Relaxed structures: Fm-3m Au(110) on I-43d Bi4Ge3O12(110)

6 cells of Au(110) on 1 of Bi4Ge3O12(110), with [1-10] along [1-1-1]; the film is strained by +3.9% and +3.9% in the plane and −3.8% along its normal. The learned potential PET-MAD placed the film on the substrate, for up to three pairs of terminations. DFT then relaxed up to 6 Å on each side of the interface, with the rest of the substrate held and the rest of the film rigid, and the same atoms of each slab alone.

The interface (Au48Bi20Ge15O60), relaxed in r2SCAN+rVV10:
143
Lattice="9.0655 0 0 -3.0218 8.5471 0 0 0 43.2" pbc="T T F"
Bi 5.073 5.189 7.181
O -1.287 8.081 7.155
O -0.347 1.881 7.401
O 3.769 3.574 7.379
O 3.972 7.096 7.666
Bi 0.608 7.351 7.787
O 4.489 0.717 8.054
Ge -0.754 3.341 8.111
O 6.662 3.804 8.139
Ge 3.784 2.236 8.521
O 0.282 4.64 8.503
Bi 0.719 0.427 8.71
O 2.104 2.038 9.019
O 4.859 5.429 9.295
Ge 3.72 6.842 9.385
O -0.496 7.616 9.639
O 2.05 6.434 9.658
O 4.614 2.66 10.036
Bi 1.54 4.257 10.299
O -0.164 2.74 10.549
Bi 6.154 4.168 10.553
O 4.165 7.857 10.732
Ge -0.712 6.901 11.221
O 6.664 6.498 11.407
Bi 5.021 0.708 11.489
O 0.082 5.369 11.499
O 6.562 2.21 11.89
O 4.602 4.797 11.922
Ge -0.755 2.137 12.106
O -0.094 8.079 12.347
O -0.094 0.56 12.506
O 2.07 4.037 12.747
Bi 5.039 7.126 12.716
O 3.974 1.998 12.916
Ge 3.777 3.739 13.032
O 2.927 8.455 13.316
O -0.559 3.107 13.556
Bi 2.017 0.704 13.957
Bi 0.507 4.978 13.957
O -2.07 7.381 14.357
O 4.438 4.181 14.597
Ge 2.266 8.013 14.882
O 2.463 6.272 14.998
Bi 6.55 2.853 15.197
O 0.559 8.31 15.167
O -1.605 4.833 15.407
O 1.416 3.806 15.567
Ge -2.266 6.41 15.807
O 6.138 0.467 16.048
O 5.092 6.508 16.207
O 1.605 1.161 16.448
Bi 3.528 4.99 16.417
O 8.114 2.276 16.617
Ge 0.755 2.671 16.733
O 5.485 3.441 17.017
O -1.417 6.919 17.257
Bi 3.013 0 17.658
Bi 7.546 0 17.658
O 3.116 6.919 18.058
O 0.952 3.441 18.298
Ge 5.288 2.671 18.583
O 3.581 2.276 18.698
O 6.138 1.161 18.868
Bi -1.004 4.99 18.898
O 0.559 6.508 19.108
O 1.605 0.467 19.268
Ge 2.257 6.421 19.514
O 5.948 3.801 19.726
O 2.915 4.814 19.837
Bi 2 2.822 20.11
O 5.117 8.297 20.21
O -2.055 6.28 20.317
Ge -2.237 8.014 20.456
O 0.007 4.302 20.718
O 2.559 7.309 20.994
Bi 4.888 5.004 21.205
Bi 6.546 0.652 21.414
O 3.835 3.172 21.841
O -1.551 8.472 22.016
Ge -0.698 3.765 22.218
O -0.352 2.059 22.28
O 6.579 3.936 22.352
O 4.38 0.592 22.813
Bi 0.488 7.083 22.946
O 4.46 8.241 23.143
Ge 3.891 2.197 23.314
O 4.674 5.511 23.532
O -0.337 4.755 23.611
Bi 0.632 0.737 23.819
O 2.312 2.186 24.105
O 2.183 6.776 24.338
Ge 3.956 6.975 24.272
O 5.14 2.775 24.442
Bi 6.425 4.576 24.441
O -0.944 7.567 24.445
Au 1.975 2.674 26.398
Au 8.034 2.634 26.543
Au -1.054 6.945 26.488
Au 4.946 7.016 26.478
Au 4.928 2.611 26.631
Au 1.86 6.942 26.557
Au 0.435 4.757 27.645
Au 0.455 0.542 27.707
Au 3.422 0.525 27.738
Au 6.482 0.537 27.718
Au 3.444 4.801 27.685
Au 6.48 4.809 27.718
Au 1.926 2.661 29.141
Au -1.082 6.878 29.176
Au 1.913 6.923 29.214
Au 4.976 6.917 29.198
Au 7.966 2.641 29.266
Au 4.926 2.651 29.266
Au 0.433 0.496 30.546
Au 6.463 0.484 30.548
Au 0.423 4.764 30.534
Au 3.421 4.794 30.543
Au 3.401 0.498 30.563
Au 6.458 4.779 30.564
Au 1.921 2.633 32.005
Au 4.943 2.633 32.005
Au 7.964 2.633 32.005
Au -1.101 6.907 32.005
Au 1.921 6.907 32.005
Au 4.943 6.907 32.005
Au 0.41 0.494 33.322
Au 3.432 0.494 33.322
Au 6.454 0.494 33.322
Au 0.41 4.768 33.322
Au 3.432 4.768 33.322
Au 6.454 4.768 33.322
Au 1.919 2.626 34.938
Au 4.941 2.626 34.938
Au 7.963 2.626 34.938
Au -1.103 6.9 34.938
Au 1.919 6.9 34.938
Au 4.941 6.9 34.938
Au 0.408 0.49 36.036
Au 3.43 0.49 36.036
Au 6.452 0.49 36.036
Au 0.408 4.764 36.036
Au 3.43 4.764 36.036
Au 6.452 4.764 36.036

The strained slab of Fm-3m Au(110) alone (Au48), relaxed in r2SCAN+rVV10:
48
Lattice="9.0655 0 0 -3.0218 8.5471 0 0 0 23.04" pbc="T T F"
Au 2.027 2.767 6.796
Au 5.059 2.776 6.797
Au 8.077 2.775 6.795
Au 2.035 7.048 6.795
Au 5.048 7.042 6.795
Au -0.987 7.052 6.797
Au 0.504 0.617 7.864
Au 3.536 0.621 7.863
Au 6.556 0.619 7.863
Au 0.512 4.894 7.859
Au 3.529 4.888 7.862
Au 6.557 4.897 7.859
Au 1.948 2.666 9.495
Au 4.969 2.661 9.496
Au 7.988 2.662 9.495
Au -1.077 6.937 9.496
Au 1.946 6.933 9.495
Au 4.97 6.938 9.495
Au 0.427 0.509 10.756
Au 3.447 0.505 10.755
Au 6.468 0.504 10.756
Au 0.421 4.779 10.754
Au 3.448 4.781 10.755
Au 6.467 4.779 10.754
Au 1.914 2.633 12.241
Au 4.935 2.633 12.241
Au 7.957 2.633 12.241
Au -1.108 6.907 12.241
Au 1.914 6.907 12.241
Au 4.935 6.907 12.241
Au 0.403 0.494 13.559
Au 3.425 0.494 13.559
Au 6.447 0.494 13.559
Au 0.403 4.768 13.559
Au 3.425 4.768 13.559
Au 6.447 4.768 13.559
Au 1.912 2.627 15.174
Au 4.934 2.627 15.174
Au 7.955 2.627 15.174
Au -1.11 6.9 15.174
Au 1.912 6.9 15.174
Au 4.934 6.9 15.174
Au 0.401 0.49 16.272
Au 3.423 0.49 16.272
Au 6.445 0.49 16.272
Au 0.401 4.764 16.272
Au 3.423 4.764 16.272
Au 6.445 4.764 16.272

The interface (Au48Bi20Ge15O60), relaxed in r2SCAN+rVV10:
143
Lattice="9.0655 0 0 -3.0218 8.5471 0 0 0 43.2" pbc="T T F"
O -0.522 5.05 6.715
O 4.325 2.734 7.228
Bi 6.123 1.476 7.255
O -0.042 2.118 7.6
Ge -0.662 3.753 7.823
Bi 0.481 6.662 8.146
O 6.802 3.193 8.393
O 4.332 8.471 8.531
O 4.68 0.608 8.649
Ge 3.792 2.171 8.776
O 2.119 2.22 9.195
O 0.114 4.721 9.15
Bi 0.384 0.941 9.311
O 5.021 5.793 9.256
O 2.286 6.306 9.317
Ge 3.891 7.072 9.52
O -0.602 7.506 9.809
O 4.424 2.897 10.252
Bi 5.996 4.375 10.481
Bi 1.683 4.272 10.636
O 0.12 2.567 10.892
O 3.914 7.711 11.173
Ge -0.724 6.911 11.471
O 6.667 6.494 11.706
Bi 5.073 0.734 11.765
O 0.231 5.469 11.793
O 6.624 2.236 11.961
O 4.579 4.805 12.162
Ge -0.755 2.137 12.378
O -0.094 8.079 12.619
O -0.094 0.56 12.778
O 2.07 4.037 13.019
Bi 5.039 7.126 12.988
O 3.974 1.998 13.188
Ge 3.777 3.739 13.304
O 2.927 8.455 13.589
O -0.559 3.107 13.829
Bi 2.017 0.704 14.229
Bi 0.507 4.978 14.229
O -2.07 7.381 14.629
O 4.438 4.181 14.869
Ge 2.266 8.013 15.154
O 2.463 6.272 15.27
O 0.559 8.31 15.439
Bi 6.55 2.853 15.47
O -1.605 4.833 15.679
O 1.416 3.806 15.839
Ge -2.266 6.41 16.079
O 6.138 0.467 16.32
O 5.092 6.508 16.479
O 1.605 1.161 16.72
Bi 3.528 4.99 16.689
O 8.114 2.276 16.889
Ge 0.755 2.671 17.005
O 5.485 3.441 17.29
O -1.417 6.919 17.529
Bi 3.013 0 17.93
Bi 7.546 0 17.93
O 3.116 6.919 18.33
O 0.952 3.441 18.57
Ge 5.288 2.671 18.855
O 3.581 2.276 18.971
O 6.138 1.161 19.14
Bi -1.004 4.99 19.171
O 0.559 6.508 19.38
O 1.605 0.467 19.54
Ge 2.256 6.387 19.763
O 6.032 3.748 20.014
O 2.927 4.832 20.161
Bi 2.024 2.873 20.383
O 5.093 8.446 20.395
O -2.125 6.306 20.469
Ge -2.288 8.02 20.694
O -0.08 4.226 21.017
O 2.385 7.374 21.25
Bi 6.525 0.88 21.525
Bi 5.097 4.943 21.655
O 4.163 2.976 21.871
O -1.708 8.331 22.341
Ge -0.731 3.886 22.627
O 8.317 2.099 22.734
Bi 0.776 7.089 22.82
O 6.697 4.352 22.916
O 4.395 0.579 23.002
O 4.406 8.158 23.048
Ge 3.763 2.144 23.368
O 3.622 5.293 23.511
O 1.991 2.304 23.56
O 0.377 4.73 23.704
Bi 0.221 0.649 23.997
Ge 3.776 6.923 24.168
O 2.05 7.088 24.565
O 4.221 2.911 24.863
Bi 2.182 4.109 24.952
O 5.081 7.189 25.268
Au 1.404 2.033 26.927
Au 7.664 2.007 26.895
Au 4.737 2.057 26.874
Au -1.338 6.362 27.013
Au 1.579 6.415 27.013
Au 4.647 6.215 27.124
Au 3.073 0.018 27.976
Au 3.068 4.108 28.132
Au 6.227 4.13 28.117
Au 0.066 4.183 28.109
Au 3.13 8.475 28.114
Au -2.924 8.394 28.192
Au 4.591 1.911 29.593
Au 1.597 1.904 29.683
Au 7.62 1.897 29.674
Au 4.544 6.108 29.743
Au -1.483 6.172 29.722
Au 1.556 6.169 29.699
Au 0.061 8.282 30.945
Au 0.041 3.995 30.979
Au 3.066 3.959 31.008
Au 6.08 3.96 30.984
Au 3.05 8.275 30.976
Au 6.081 8.277 30.997
Au 1.542 1.828 32.455
Au 4.564 1.828 32.455
Au 7.585 1.828 32.455
Au -1.48 6.102 32.455
Au 1.542 6.102 32.455
Au 4.564 6.102 32.455
Au 0.031 3.963 33.772
Au 3.053 3.963 33.772
Au 6.075 3.963 33.772
Au 0.031 8.236 33.772
Au 3.053 8.236 33.772
Au 6.075 8.236 33.772
Au 1.54 1.822 35.388
Au 4.562 1.822 35.388
Au 7.584 1.822 35.388
Au -1.482 6.095 35.388
Au 1.54 6.095 35.388
Au 4.562 6.095 35.388
Au 0.029 3.959 36.486
Au 3.051 3.959 36.486
Au 6.073 3.959 36.486
Au 0.029 8.232 36.486
Au 3.051 8.232 36.486
Au 6.073 8.232 36.486
